Relaxed crystal structures

Ca13Al14 (C2/m), relaxed in r2SCAN:
{"group": "C2/m", "cell": {"a": 15.452, "b": 9.81, "c": 9.684, "beta": 108.31}, "sites": [["Ca", "2a", 0, 0, 0], ["Ca", "4i", 0.1957, 0, 0.5844], ["Ca", "4i", 0.4963, 0, 0.297], ["Ca", "8j", 0.1381, 0.2182, 0.2736], ["Ca", "8j", 0.1462, 0.2026, 0.8664], ["Al", "4g", 0, 0.3549, 0], ["Al", "4h", 0, 0.2254, 0.5], ["Al", "4i", 0.0018, 0, 0.6568], ["Al", "4i", 0.2598, 0, 0.1566], ["Al", "4i", 0.3406, 0, 0.9327], ["Al", "8j", 0.1579, 0.3657, 0.5832]]}

Ca2BeAl2Si3 (P3m1), relaxed in r2SCAN:
{"group": "P3m1", "cell": {"a": 4.067, "c": 11.372}, "sites": [["Ca", "1a", 0, 0, 0.188], ["Ca", "1a", 0, 0, 0.8216], ["Be", "1b", "1/3", "2/3", 0.0069], ["Si", "1c", "2/3", "1/3", 0.0054], ["Si", "1b", "1/3", "2/3", 0.3551], ["Al", "1b", "1/3", "2/3", 0.5833], ["Al", "1c", "2/3", "1/3", 0.4239], ["Si", "1c", "2/3", "1/3", 0.6513]]}

Ca2CuAl2Si3 (P3m1), relaxed in r2SCAN:
{"group": "P3m1", "cell": {"a": 4.086, "c": 11.475}, "sites": [["Ca", "1a", 0, 0, 0.18], ["Ca", "1a", 0, 0, 0.8188], ["Cu", "1b", "1/3", "2/3", -0.0012], ["Si", "1c", "2/3", "1/3", 0.0006], ["Si", "1b", "1/3", "2/3", 0.3516], ["Al", "1b", "1/3", "2/3", 0.5769], ["Al", "1c", "2/3", "1/3", 0.4199], ["Si", "1c", "2/3", "1/3", 0.6452]]}

Ca2ZnAl2Si3 (P3m1), relaxed in r2SCAN:
{"group": "P3m1", "cell": {"a": 4.15, "c": 11.338}, "sites": [["Ca", "1a", 0, 0, 0.18], ["Ca", "1a", 0, 0, 0.8038], ["Zn", "1b", "1/3", "2/3", -0.0061], ["Si", "1c", "2/3", "1/3", -0.0071], ["Si", "1b", "1/3", "2/3", 0.344], ["Al", "1b", "1/3", "2/3", 0.5717], ["Al", "1c", "2/3", "1/3", 0.4096], ["Si", "1c", "2/3", "1/3", 0.6365]]}

Ca2ZnAl2GeSi2 (P3m1), relaxed in r2SCAN:
{"group": "P3m1", "cell": {"a": 4.175, "c": 11.338}, "sites": [["Ca", "1a", 0, 0, 0.188], ["Ca", "1a", 0, 0, 0.808], ["Zn", "1b", "1/3", "2/3", 0.0003], ["Ge", "1c", "2/3", "1/3", -0.0009], ["Si", "1b", "1/3", "2/3", 0.3506], ["Al", "1b", "1/3", "2/3", 0.578], ["Al", "1c", "2/3", "1/3", 0.4154], ["Si", "1c", "2/3", "1/3", 0.6417]]}

CaGaAlSi (P-3m1), relaxed in r2SCAN:
{"group": "P-3m1", "cell": {"a": 4.184, "c": 11.472}, "sites": [["Ca", "2c", 0, 0, 0.1935], ["Ga", "2d", "1/3", "2/3", 0], ["Al", "2d", "1/3", "2/3", 0.4193], ["Si", "2d", "1/3", "2/3", 0.644]]}

CaGaAlGe (P-3m1), relaxed in r2SCAN:
{"group": "P-3m1", "cell": {"a": 4.199, "c": 11.561}, "sites": [["Ca", "2c", 0, 0, 0.1913], ["Ga", "2d", "1/3", "2/3", 0.001], ["Al", "2d", "1/3", "2/3", 0.4203], ["Ge", "2d", "1/3", "2/3", 0.6473]]}

CaGaAlSi (P-3m1), relaxed in PBEsol:
{"group": "P-3m1", "cell": {"a": 4.177, "c": 11.247}, "sites": [["Ca", "2c", 0, 0, 0.1947], ["Ga", "2d", "1/3", "2/3", -0.0013], ["Al", "2d", "1/3", "2/3", 0.4174], ["Si", "2d", "1/3", "2/3", 0.6465]]}

Ca2MnAl2GeSi2 (P3m1), relaxed in r2SCAN:
{"group": "P3m1", "cell": {"a": 4.235, "c": 11.203}, "sites": [["Ca", "1a", 0, 0, 0.187], ["Ca", "1a", 0, 0, 0.812], ["Mn", "1b", "1/3", "2/3", 0.0103], ["Ge", "1c", "2/3", "1/3", -0.0044], ["Si", "1b", "1/3", "2/3", 0.3454], ["Al", "1b", "1/3", "2/3", 0.5787], ["Al", "1c", "2/3", "1/3", 0.4107], ["Si", "1c", "2/3", "1/3", 0.6387]]}

CaGaAlSi (Cmcm), relaxed in r2SCAN:
{"group": "Cmcm", "cell": {"a": 4.337, "b": 17.62, "c": 4.2}, "sites": [["Ca", "4c", 0, 0.0935, 0.25], ["Ga", "4c", 0, 0.3334, 0.25], ["Si", "4c", 0, 0.4693, 0.25], ["Al", "4c", 0, 0.751, 0.25]]}

CaGaAlSi (P3m1), relaxed in r2SCAN:
{"group": "P3m1", "cell": {"a": 4.121, "c": 11.782}, "sites": [["Ca", "1a", 0, 0, 0.189], ["Ca", "1a", 0, 0, 0.7934], ["Ga", "1b", "1/3", "2/3", 0.0076], ["Si", "1c", "2/3", "1/3", -0.0182], ["Si", "1b", "1/3", "2/3", 0.3442], ["Al", "1b", "1/3", "2/3", 0.5659], ["Al", "1c", "2/3", "1/3", 0.4141], ["Ga", "1c", "2/3", "1/3", 0.6373]]}
